Relaxed structures from a DFT study of an O vacancy holding one H in amorphous InGaZnO4 of low density (4.75 g/cm³)

They can include metastable forms and reference structures, such as a clean host or a free molecule. Learned potentials proposed many of the starting structures, and made any amorphous part.

A periodic cell (Ga24HIn24O95Zn24, charge +1), relaxed in r2SCAN:
168
Lattice="13.7357 0 0 0 13.7357 0 0 0 13.7357" pbc="T T T"
O 8.063 1.415 0.087
O 13.087 3.245 0.072
O 4.663 4.926 0.091
O 9.16 9.641 0.15
Ga 9.327 5.084 0.187
Ga 13.11 11.677 0.174
O 6.591 7.453 0.316
Ga 9.857 1.818 0.408
Zn 2.665 9.336 0.439
O 9.12 12.558 0.359
Ga 6.274 5.671 0.539
O 10.244 3.57 0.795
Zn 5.139 8.452 0.84
O 6.432 11.932 0.837
O 11.958 12.923 0.868
In 1.378 3.327 1.036
Zn 8.29 8.107 1.005
O 1.012 11.539 0.969
In 4.265 1.849 1.142
O 1.894 5.449 1.133
O 0.943 8.797 1.335
O 9.192 6.435 1.41
O 0.619 0.933 1.548
Ga 12.065 3.891 1.516
In 8.322 11.005 1.547
Zn 2.027 13.232 1.459
O 4.01 13.492 1.476
O 11.78 5.7 1.739
In 0.152 6.421 1.66
O 4.096 9.576 1.897
O 9.89 0.994 2.095
Zn 7.886 0.947 2.229
Ga 10.767 13.145 2.282
O 2.811 2.726 2.408
O 6.429 5.428 2.373
O 0.086 4.159 2.456
O 7.742 9.283 2.534
Zn 5.481 12.362 2.589
O 8.198 2.792 2.839
Ga 10.357 6.159 2.824
In 0.937 10.454 2.832
O 5.376 2.667 2.879
O 9.81 11.714 2.899
O 11.662 2.85 3.024
O 6.656 0 3.207
Ga 6.769 3.824 3.182
Zn 3.751 3.998 3.313
Zn 0.113 0.163 3.357
O 1.524 12.547 3.416
Ga 9.897 2.851 3.534
O 12.744 10.164 3.525
O 13.714 7.023 3.566
Ga 4.057 9.634 3.724
O 12.023 13.154 3.671
O 10.528 7.672 3.822
Zn 12.383 8.348 3.883
O 9.778 4.765 3.966
In 5.942 6.632 4.035
Zn 8.732 8.697 4.03
O 4.629 11.391 3.998
In 13.349 3.263 4.216
Zn 5.579 1.133 4.263
O 4.223 5.423 4.301
O 2.278 9.91 4.356
In 11.172 11.155 4.386
O 4.654 8.144 4.611
O 7.85 7.04 4.656
O 10.031 1.661 4.938
O 6.848 4.55 4.946
In 3.002 12.36 4.911
O 3.847 0.539 4.998
O 13.594 1.357 4.991
Zn 11.608 0.509 5.205
Ga 8.594 5.408 5.282
Ga 0.086 6.533 5.346
O 9.805 9.766 5.37
Zn 3.461 6.694 5.485
O 13.585 4.701 5.616
O 1.686 7.25 5.862
O 12.584 7.811 5.87
O 5.762 1.971 6.056
In 10.6 7.955 6.212
O 11.143 12.088 6.21
Zn 1.901 9.646 6.283
Ga 6.7 3.46 6.509
Ga 3.898 1.488 6.554
O 9.584 6.242 6.613
O 8.552 3.8 6.661
O 2.487 11.497 6.694
Zn 0.351 0.929 6.867
In 9.837 2.191 6.882
O 11.542 0.887 7.179
Zn 10.018 10.745 7.165
O 2.366 0.618 7.403
O 3.759 6.236 7.427
Zn 13.286 4.114 7.457
O 3.565 2.898 7.625
O 11.3 3.634 7.677
O 13.608 12.925 7.693
Ga 11.788 12.868 7.821
In 1.886 6.964 7.964
O 1.566 9.015 8.012
O 10.191 9.025 7.998
O 0.086 5.83 8.126
O 6.282 4.123 8.168
In 9.906 5.075 8.239
O 0.075 2.386 8.266
In 1.789 12.461 8.404
In 4.207 4.646 8.604
O 10.381 11.931 8.693
O 9.499 1.667 8.862
In 2.113 2.153 9.033
In 11.767 2.027 9.121
O 11.083 6.351 9.426
O 2.329 4.24 9.566
H 8.828 4.84 9.64
Ga 12.918 6.318 9.624
In 10.957 8.45 9.742
O 6.485 1.518 9.823
O 11.811 0.006 9.912
Ga 6.6 3.402 9.854
O 12.999 8.161 9.936
O 1.652 11.162 10.024
O 1.581 0.259 10.052
O 1.957 7.146 10.08
In 1.125 9.121 10.063
Ga 8.312 1.332 10.175
Ga 10.302 12.657 10.348
O 5.212 4.34 10.545
Zn 13.534 0.003 10.722
O 11.434 3.216 10.743
Ga 1.64 5.476 10.745
O 3.504 1.904 10.824
Zn 9.827 4.197 11.001
O 13.547 5.252 11.024
O 8.104 3.058 11.076
O 8.825 13.562 11.098
Zn 5.169 0.96 11.194
O 0.317 1.707 11.847
Zn 12.967 3.543 11.836
O 10.722 8.431 11.76
O 10.669 11.506 11.757
Ga 2.153 1.145 11.916
O 5.777 13.103 12.021
In 4.036 3.627 12.125
In 1.774 11.574 12.055
O 2.544 5.074 12.242
O 0.905 9.601 12.157
O 10.196 5.479 12.375
O 13.59 12.712 12.438
Zn 11.519 6.785 12.56
Ga 10.555 9.93 12.786
O 2.68 13.34 12.767
Zn 7.154 2.885 12.911
O 11.067 1.113 12.981
O 5.38 2.157 13.023
O 3.425 10.678 12.996
Zn 10.658 12.962 13.03
In 7.552 13.214 12.994
O 2.665 2.376 13.386
O 7.591 4.614 13.55
O 13.099 7.139 13.499
Ga 13.654 8.859 13.492
In 4.539 12.279 13.494
In 13.085 1 13.628
O 3.602 7.747 13.589
Ga 3.146 6.046 13.694
O 12.222 10.08 13.709

A periodic cell (Ga24HIn24O95Zn24, charge +1), relaxed in HSE06:
168
Lattice="13.7357 0 0 0 13.7357 0 0 0 13.7357" pbc="T T T"
O 8.081 1.406 0.079
O 13.1 3.241 0.084
O 4.651 4.947 0.081
O 9.173 9.645 0.125
Ga 9.319 5.071 0.192
Ga 13.145 11.676 0.179
O 6.59 7.44 0.308
O 9.121 12.545 0.339
Ga 9.865 1.813 0.425
Ga 6.268 5.665 0.543
Zn 2.658 9.344 0.458
O 10.254 3.568 0.789
Zn 5.122 8.448 0.779
O 6.439 11.933 0.833
O 11.976 12.906 0.867
In 1.39 3.367 1.02
Zn 8.29 8.109 0.982
O 1.013 11.53 1.029
In 4.251 1.849 1.131
O 1.849 5.479 1.073
O 0.923 8.806 1.331
O 9.202 6.435 1.398
Ga 12.073 3.892 1.519
In 8.341 10.998 1.523
Zn 2.032 13.207 1.538
O 4.005 13.499 1.455
O 0.617 0.899 1.572
In 0.133 6.449 1.647
O 11.788 5.694 1.757
O 4.091 9.528 1.906
O 9.901 0.969 2.094
Zn 7.916 0.935 2.271
Ga 10.787 13.129 2.276
O 2.825 2.758 2.373
O 6.404 5.419 2.381
O 0.097 4.144 2.455
O 7.766 9.292 2.511
Zn 5.502 12.355 2.587
O 8.212 2.796 2.838
Ga 10.354 6.166 2.819
O 5.385 2.653 2.881
In 0.922 10.439 2.867
O 9.825 11.7 2.88
O 11.65 2.876 3.035
Ga 6.774 3.816 3.179
O 6.668 13.725 3.228
Zn 3.785 3.981 3.327
Zn 0.11 0.146 3.387
O 1.53 12.535 3.469
Ga 9.895 2.891 3.559
O 13.707 7.026 3.554
O 12.742 10.163 3.573
Ga 4.051 9.616 3.724
O 12.011 13.149 3.684
O 10.511 7.674 3.817
Zn 12.367 8.339 3.897
O 9.762 4.789 3.971
In 5.93 6.613 4.048
Zn 8.709 8.694 4.034
O 4.619 11.377 3.985
In 13.35 3.262 4.205
Zn 5.593 1.123 4.284
O 4.236 5.402 4.337
O 2.276 9.896 4.367
In 11.154 11.155 4.391
O 4.657 8.131 4.611
O 7.822 7.038 4.671
O 6.859 4.531 4.944
In 3.031 12.357 4.926
O 3.861 0.529 5.021
O 13.582 1.371 4.99
O 10.021 1.695 4.952
Zn 11.59 0.534 5.194
Ga 8.583 5.418 5.294
Ga 0.074 6.516 5.328
O 9.795 9.761 5.372
Zn 3.47 6.684 5.512
O 13.55 4.691 5.603
O 1.675 7.18 5.867
O 12.556 7.77 5.865
O 5.772 1.965 6.077
In 10.587 7.962 6.213
O 11.123 12.075 6.208
Zn 1.919 9.69 6.309
Ga 6.704 3.46 6.515
Ga 3.908 1.486 6.569
O 9.574 6.254 6.622
O 8.55 3.805 6.667
O 2.514 11.526 6.713
Zn 0.342 0.935 6.871
In 9.833 2.203 6.894
O 11.533 0.887 7.176
Zn 9.99 10.749 7.172
O 2.368 0.63 7.407
Zn 13.274 4.119 7.452
O 3.758 6.247 7.463
O 3.566 2.899 7.626
O 11.285 3.635 7.691
O 13.603 12.915 7.673
Ga 11.784 12.867 7.798
In 1.874 6.957 7.958
O 1.564 9.001 8.005
O 10.194 9.024 7.997
O 0.089 5.82 8.144
O 6.273 4.121 8.168
In 9.916 5.093 8.238
O 0.066 2.389 8.265
In 1.779 12.485 8.406
In 4.203 4.643 8.604
O 10.388 11.944 8.691
O 9.493 1.654 8.853
In 2.107 2.16 9.022
In 11.762 2.024 9.116
O 11.094 6.357 9.426
O 2.328 4.234 9.55
H 8.83 4.838 9.618
Ga 12.929 6.324 9.636
In 10.965 8.446 9.725
O 6.481 1.52 9.816
Ga 6.592 3.401 9.85
O 11.816 0.02 9.915
O 12.999 8.171 9.926
O 1.562 0.278 10.028
O 1.672 11.157 10.003
O 1.933 7.144 10.068
In 1.126 9.12 10.052
Ga 8.303 1.332 10.162
Ga 10.307 12.676 10.338
O 5.203 4.33 10.539
O 11.435 3.202 10.738
Ga 1.642 5.467 10.727
Zn 13.531 0.002 10.751
O 3.497 1.912 10.819
Zn 9.833 4.191 11.006
O 13.557 5.245 11.022
O 8.092 3.059 11.061
O 8.827 13.572 11.087
Zn 5.156 0.949 11.176
O 10.708 8.461 11.729
O 10.679 11.531 11.746
Zn 12.963 3.535 11.84
Ga 2.157 1.147 11.909
O 0.321 1.688 11.873
In 1.813 11.567 12.023
O 5.8 13.113 12.026
In 4.04 3.624 12.124
O 0.915 9.607 12.145
O 2.565 5.074 12.211
O 10.176 5.48 12.381
O 13.648 12.696 12.452
Zn 11.466 6.824 12.567
O 2.744 13.329 12.672
Ga 10.562 9.955 12.763
Zn 7.159 2.871 12.912
O 11.097 1.115 13.019
O 5.37 2.17 13.034
O 3.431 10.696 13.021
Zn 10.674 12.968 13.04
In 7.567 13.217 12.989
O 2.656 2.38 13.382
O 13.054 7.168 13.508
Ga 13.655 8.87 13.476
In 4.55 12.296 13.479
O 7.584 4.597 13.577
O 3.576 7.759 13.551
In 13.108 1.002 13.656
Ga 3.136 6.058 13.66
O 12.234 10.098 13.679

A periodic cell (Ga24HIn24O95Zn24, net moment 1 μB), relaxed in r2SCAN:
168
Lattice="13.7357 0 0 0 13.7357 0 0 0 13.7357" pbc="T T T"
In 12.958 1.108 0.007
O 13.139 3.295 0.016
O 4.687 4.965 0.04
O 3.68 7.769 0.006
Ga 9.369 5.134 0.098
Ga 3.171 6.084 0.071
O 9.228 9.609 0.062
O 7.914 1.364 0.207
O 6.638 7.512 0.242
Ga 13.154 11.665 0.155
Ga 9.723 1.83 0.306
O 9.16 12.536 0.296
Ga 6.302 5.728 0.455
Zn 2.742 9.371 0.514
O 10.219 3.564 0.703
O 11.984 12.936 0.8
Zn 8.367 8.089 0.936
Zn 5.247 8.525 0.896
O 6.468 11.95 0.893
O 1.018 11.588 1.018
In 1.369 3.303 1.099
In 4.295 1.894 1.153
O 2.001 5.417 1.298
Ga 12.028 3.889 1.42
O 9.195 6.412 1.399
O 1.037 8.883 1.386
Zn 2.028 13.277 1.408
In 8.36 10.971 1.461
O 4.034 13.536 1.514
O 0.596 0.967 1.578
O 11.784 5.679 1.734
In 0.178 6.339 1.719
O 4.214 9.688 1.93
O 9.854 0.999 2.031
Zn 7.831 0.961 2.226
Ga 10.734 13.154 2.196
O 6.44 5.49 2.294
O 2.822 2.715 2.453
O 0.057 4.154 2.468
O 7.793 9.256 2.471
Zn 5.537 12.415 2.644
O 8.188 2.824 2.802
Ga 10.367 6.145 2.805
O 9.826 11.688 2.825
O 5.378 2.727 2.865
O 11.632 2.813 2.914
In 0.965 10.488 2.871
Ga 6.778 3.886 3.101
Zn 3.716 4.093 3.25
O 6.644 0.075 3.32
Zn 0.087 0.145 3.356
O 1.534 12.573 3.446
Ga 9.884 2.835 3.481
O 13.727 7.038 3.583
O 12.796 10.16 3.608
O 11.983 13.153 3.603
O 10.558 7.65 3.815
Ga 4.121 9.706 3.757
Zn 12.39 8.347 3.935
O 9.805 4.756 3.959
In 5.99 6.681 3.973
Zn 8.795 8.692 3.977
O 4.669 11.458 4.064
In 13.24 3.222 4.189
O 4.233 5.524 4.202
Zn 5.524 1.237 4.299
In 11.174 11.168 4.338
O 2.339 9.946 4.411
O 7.893 7.065 4.625
O 4.729 8.208 4.621
O 10.024 1.693 4.922
O 6.833 4.641 4.851
In 3.01 12.417 4.924
O 13.508 1.326 4.964
O 3.86 0.569 5.116
Zn 11.521 0.448 5.194
Ga 8.621 5.416 5.265
Ga 0.051 6.455 5.331
O 9.845 9.753 5.336
Zn 3.528 6.777 5.447
O 13.433 4.65 5.599
O 1.697 6.987 5.855
O 12.571 7.733 5.913
O 5.653 2.124 6.078
O 11.094 12.155 6.144
In 10.588 7.927 6.271
Zn 2.053 9.741 6.345
Ga 6.619 3.625 6.424
O 8.482 3.824 6.587
Ga 3.89 1.463 6.709
O 9.512 6.243 6.665
O 2.53 11.597 6.744
Zn 0.285 0.922 6.826
In 9.766 2.225 6.872
Zn 9.974 10.781 7.091
O 11.46 0.884 7.175
O 2.239 0.747 7.382
Zn 13.173 4.066 7.442
O 3.895 6.29 7.385
O 13.556 12.885 7.649
O 11.217 3.646 7.676
Ga 11.736 12.873 7.816
In 1.964 6.846 7.92
O 1.832 8.918 7.979
O 10.141 9.091 7.98
O 6.184 4.294 8.058
O 0.012 2.339 8.201
O 3.893 2.517 8.224
O 0.22 5.654 8.197
In 9.824 5.076 8.327
In 1.733 12.505 8.432
O 10.303 11.945 8.637
O 9.432 1.716 8.866
In 5.195 6.021 8.956
In 11.716 1.989 9.083
In 1.975 2.116 9.185
Ga 5.375 3.065 9.198
O 11.105 6.506 9.162
Ga 12.91 6.428 9.455
O 13.085 8.289 9.578
In 11.021 8.564 9.69
H 8.95 4.637 9.786
O 11.756 13.701 9.894
O 6.412 1.722 9.963
O 2.021 7.01 10.031
In 1.237 9.059 10.009
O 1.783 11.088 9.977
O 1.513 0.185 10.064
Ga 8.276 1.53 10.252
Ga 10.186 12.662 10.302
O 1.337 3.697 10.449
O 4.832 4.391 10.364
O 11.716 3.222 10.682
Zn 13.457 13.636 10.79
O 3.475 1.844 10.932
Ga 1.432 5.506 10.895
O 8.694 13.553 11.001
O 13.294 5.7 11.137
Zn 10.061 3.971 11.219
Zn 5.181 1.008 11.364
O 8.637 2.713 11.61
Zn 13.391 3.418 11.56
O 11.004 8.399 11.705
O 10.633 11.466 11.683
Ga 2.146 1.099 12.042
O 0.297 1.463 11.991
In 1.822 11.492 12.017
In 3.908 3.694 12.118
O 0.999 9.471 12.125
O 5.755 13.102 12.085
O 2.489 5.232 12.328
O 10.322 5.509 12.34
O 13.618 12.409 12.289
Zn 11.89 6.588 12.352
Ga 10.666 9.868 12.735
Zn 7.164 2.917 12.873
Zn 10.695 12.922 12.949
In 7.586 13.221 12.948
O 2.649 13.284 12.87
O 11.001 1.096 12.959
O 5.354 2.273 13.025
O 3.48 10.66 13.006
O 2.65 2.397 13.431
O 7.616 4.681 13.471
Ga 0.014 8.843 13.534
O 13.236 7.121 13.614
In 4.556 12.266 13.577
O 12.287 10.049 13.731

A periodic cell (Ga24HIn24O95Zn24, net moment 1 μB), relaxed in HSE06:
168
Lattice="13.7357 0 0 0 13.7357 0 0 0 13.7357" pbc="T T T"
In 12.972 1.117 0.031
O 13.148 3.285 0.042
O 4.68 4.981 0.031
Ga 3.159 6.089 0.025
O 9.232 9.618 0.039
Ga 9.367 5.126 0.105
Ga 13.183 11.668 0.145
O 7.939 1.362 0.21
O 6.637 7.498 0.235
O 9.151 12.531 0.28
Ga 9.742 1.82 0.359
Ga 6.299 5.721 0.461
Zn 2.737 9.38 0.518
O 10.228 3.563 0.713
Zn 5.225 8.518 0.839
O 12.004 12.929 0.791
Zn 8.366 8.096 0.915
O 6.471 11.941 0.892
In 4.291 1.895 1.148
In 1.38 3.328 1.101
O 1.013 11.601 1.06
O 1.947 5.437 1.218
Ga 12.034 3.887 1.435
O 9.206 6.419 1.388
O 1.024 8.913 1.381
In 8.377 10.969 1.441
Zn 2.034 13.269 1.459
O 4.035 13.545 1.495
O 0.596 0.955 1.596
In 0.157 6.35 1.713
O 11.789 5.67 1.755
O 4.208 9.648 1.933
O 9.871 0.966 2.049
Ga 10.767 13.134 2.197
Zn 7.859 0.95 2.255
O 6.416 5.479 2.303
O 2.839 2.735 2.433
O 0.069 4.147 2.477
O 7.821 9.269 2.454
Zn 5.565 12.395 2.646
O 8.208 2.825 2.802
Ga 10.363 6.158 2.8
O 9.855 11.668 2.803
O 5.395 2.708 2.866
O 11.621 2.838 2.938
In 0.954 10.488 2.891
Ga 6.789 3.877 3.095
O 6.66 0.058 3.334
Zn 3.762 4.051 3.297
Zn 0.095 0.137 3.381
Ga 9.883 2.88 3.52
O 1.546 12.567 3.481
O 13.727 7.038 3.577
O 12.798 10.162 3.645
O 11.986 13.145 3.616
O 10.547 7.657 3.807
Ga 4.113 9.684 3.751
Zn 12.384 8.341 3.94
O 9.789 4.783 3.964
In 5.979 6.655 3.99
Zn 8.776 8.689 3.983
O 4.666 11.436 4.054
In 13.246 3.226 4.188
Zn 5.545 1.214 4.322
O 4.253 5.485 4.26
In 11.165 11.163 4.344
O 2.336 9.938 4.412
O 7.866 7.064 4.645
O 4.724 8.185 4.61
O 6.847 4.622 4.844
O 10.013 1.722 4.942
In 3.037 12.406 4.929
O 13.503 1.342 4.962
O 3.878 0.549 5.138
Zn 11.501 0.463 5.185
Ga 8.614 5.428 5.279
Ga 0.045 6.446 5.323
O 9.841 9.749 5.34
Zn 3.537 6.76 5.478
O 13.404 4.648 5.593
O 1.696 6.919 5.865
O 12.554 7.713 5.904
O 5.653 2.12 6.092
O 11.067 12.153 6.136
In 10.585 7.939 6.275
Ga 6.621 3.621 6.421
Zn 2.055 9.772 6.361
O 8.478 3.831 6.586
Ga 3.887 1.455 6.719
O 9.521 6.255 6.667
Zn 0.277 0.926 6.828
O 2.545 11.617 6.751
In 9.763 2.244 6.884
Zn 9.942 10.787 7.096
O 11.454 0.885 7.172
O 2.232 0.754 7.376
Zn 13.168 4.077 7.446
O 3.901 6.332 7.435
O 13.547 12.873 7.631
O 11.204 3.651 7.692
Ga 11.729 12.873 7.793
In 1.958 6.85 7.923
O 6.162 4.29 8.042
O 1.803 8.912 7.971
O 10.139 9.094 7.98
O 0.002 2.343 8.198
O 3.876 2.511 8.229
O 0.218 5.661 8.208
In 9.836 5.1 8.33
In 1.718 12.513 8.425
O 10.308 11.955 8.634
O 9.422 1.696 8.847
In 5.218 6.018 8.969
In 11.713 1.981 9.073
In 1.961 2.11 9.183
Ga 5.365 3.061 9.185
O 11.116 6.516 9.162
Ga 12.92 6.454 9.459
O 13.071 8.313 9.58
H 8.914 4.669 9.744
In 11.012 8.562 9.68
O 6.391 1.7 9.928
O 11.759 13.712 9.899
O 1.496 0.191 10.031
O 1.978 7.016 10.025
In 1.225 9.067 10.001
O 1.798 11.085 9.957
Ga 8.254 1.524 10.221
Ga 10.192 12.677 10.294
O 1.309 3.691 10.432
O 4.859 4.383 10.366
O 11.709 3.194 10.679
Zn 13.461 13.624 10.804
O 3.463 1.854 10.939
Ga 1.419 5.496 10.88
O 8.696 13.561 10.989
O 13.29 5.715 11.136
Zn 10.062 3.946 11.235
Zn 5.171 1.003 11.348
Zn 13.385 3.393 11.548
O 8.589 2.733 11.551
O 10.98 8.416 11.684
O 10.638 11.491 11.678
O 0.306 1.444 12.015
In 1.859 11.487 11.989
Ga 2.153 1.112 12.064
In 3.932 3.692 12.115
O 1.012 9.475 12.118
O 5.774 13.115 12.093
O 2.527 5.23 12.27
O 10.317 5.492 12.348
Zn 11.873 6.6 12.345
O 13.664 12.378 12.277
Ga 10.67 9.885 12.716
O 2.686 13.278 12.818
Zn 7.177 2.907 12.877
In 7.601 13.235 12.937
O 11.017 1.106 13.001
O 5.353 2.274 13.032
O 3.492 10.678 13.018
Zn 10.699 12.934 12.961
O 2.651 2.41 13.438
O 7.615 4.665 13.503
Ga 0.016 8.855 13.525
O 13.199 7.149 13.631
In 4.569 12.282 13.568
O 3.653 7.775 13.703
O 12.295 10.066 13.703

A periodic cell (Ga24HIn24O95Zn24, charge -1), relaxed in r2SCAN:
168
Lattice="13.7357 0 0 0 13.7357 0 0 0 13.7357" pbc="T T T"
Ga 9.749 1.9 0.035
O 12.258 10.08 0
O 13.107 3.248 0.068
O 4.651 4.974 0.057
Ga 9.342 5.072 0.108
O 7.943 1.293 0.163
O 9.201 9.598 0.151
Ga 13.128 11.688 0.181
O 6.611 7.453 0.277
O 9.136 12.47 0.292
Zn 2.704 9.377 0.442
Ga 6.282 5.671 0.525
O 10.225 3.549 0.753
Zn 5.159 8.44 0.808
O 6.439 11.906 0.8
O 1.043 11.562 0.949
O 11.974 12.915 0.883
In 1.374 3.312 1.043
Zn 8.314 8.074 1.002
In 4.28 1.882 1.127
O 1.916 5.444 1.188
O 9.172 6.386 1.383
O 1.006 8.849 1.355
O 0.627 0.945 1.535
Ga 12.019 3.845 1.49
In 8.343 10.978 1.531
Zn 2.044 13.253 1.459
O 4.03 13.516 1.46
In 0.122 6.343 1.703
O 11.757 5.653 1.756
O 9.898 1.066 1.948
O 4.153 9.579 1.877
Zn 7.891 0.922 2.147
Ga 10.741 13.229 2.256
O 2.8 2.708 2.406
O 6.409 5.441 2.364
O 0.072 4.151 2.456
O 7.771 9.257 2.53
Zn 5.508 12.371 2.558
O 8.145 2.753 2.849
Ga 10.302 6.08 2.82
In 0.917 10.462 2.824
O 5.344 2.692 2.872
O 9.788 11.776 2.88
O 11.66 2.835 3.023
O 6.666 0.008 3.2
Ga 6.76 3.83 3.167
Zn 0.091 0.184 3.337
Zn 3.718 4.016 3.287
O 1.494 12.551 3.401
Ga 9.869 2.753 3.464
O 12.722 10.157 3.514
O 13.687 7.081 3.559
Ga 4.09 9.645 3.699
O 11.998 13.178 3.656
O 10.49 7.598 3.807
Zn 12.287 8.35 3.89
O 9.721 4.7 3.956
Zn 8.731 8.629 4.038
O 4.652 11.404 3.975
In 5.942 6.593 4.086
Zn 5.539 1.124 4.218
In 13.306 3.294 4.236
O 4.133 5.487 4.229
O 2.307 9.945 4.317
In 11.14 11.164 4.352
O 4.672 8.163 4.608
O 7.856 6.989 4.726
O 3.769 0.544 4.905
O 10.026 1.651 4.941
O 6.738 4.568 4.924
In 2.99 12.34 4.875
O 13.599 1.37 4.965
Zn 11.591 0.519 5.201
Ga 0.052 6.59 5.339
O 9.827 9.706 5.346
Ga 8.588 5.307 5.351
Zn 3.386 6.759 5.413
O 13.646 4.751 5.596
O 1.635 7.394 5.829
O 12.502 7.807 5.873
O 5.654 1.933 6.038
Zn 1.913 9.634 6.246
O 11.155 12.041 6.201
In 10.512 7.839 6.279
Ga 3.805 1.486 6.475
Ga 6.584 3.436 6.471
O 8.419 3.664 6.536
O 9.58 6.085 6.715
O 2.509 11.477 6.669
Zn 0.368 0.897 6.818
In 9.839 2.237 6.906
Zn 10.047 10.705 7.133
O 11.513 0.841 7.16
O 3.676 6.258 7.335
O 2.39 0.553 7.391
Zn 13.27 4.141 7.433
O 3.359 2.931 7.472
O 11.348 3.62 7.605
O 13.624 12.891 7.641
Ga 11.8 12.84 7.815
In 1.859 7.031 7.936
O 10.112 9.015 8.005
O 1.614 9.082 8.022
O 6.084 4.146 8.071
O 0.112 5.852 8.117
O 0.105 2.36 8.17
In 1.794 12.43 8.389
In 4.03 4.63 8.497
In 9.865 4.998 8.519
O 10.423 11.868 8.697
O 9.579 1.671 8.938
In 2.078 2.127 9.012
In 11.824 2.014 9.051
O 11.139 6.496 9.339
O 2.192 4.213 9.559
Ga 12.935 6.39 9.596
In 11.007 8.545 9.73
Ga 6.587 3.914 9.865
O 13.063 8.248 9.88
O 11.849 13.7 9.869
O 1.584 0.252 10.035
O 1.725 11.174 10.044
O 2.028 7.168 10.057
In 1.191 9.143 10.085
O 6.788 2.054 10.306
Ga 10.318 12.648 10.332
O 4.929 4.471 10.429
Ga 8.596 1.556 10.459
H 7.667 4.763 10.537
Zn 13.538 0.033 10.735
O 11.73 3.194 10.683
Ga 1.638 5.519 10.736
O 3.543 1.903 10.795
Zn 10.076 4.126 11.001
O 13.538 5.405 11.074
O 8.841 13.53 11.079
Zn 5.301 1.139 11.239
O 10.71 11.467 11.73
Zn 13.155 3.579 11.829
O 10.827 8.437 11.757
Ga 2.211 1.15 11.902
O 0.391 1.704 11.868
O 9.007 2.666 11.927
O 5.78 13.178 11.977
In 4.004 3.681 12.098
In 1.784 11.587 12.079
O 0.94 9.601 12.181
O 2.453 5.081 12.279
O 10.293 5.494 12.357
O 13.605 12.706 12.43
Zn 11.636 6.768 12.518
Ga 10.598 9.915 12.793
O 2.695 13.352 12.777
O 11.123 1.04 12.912
Zn 7.21 2.854 12.885
In 7.578 13.157 12.932
O 5.381 2.265 13.03
O 3.468 10.702 12.98
Zn 10.69 12.916 13.024
O 2.687 2.398 13.377
O 7.583 4.616 13.524
Ga 13.701 8.865 13.536
In 4.561 12.33 13.458
In 13.086 1.003 13.62
O 13.148 7.147 13.565
O 3.592 7.761 13.575
Ga 3.117 6.064 13.707
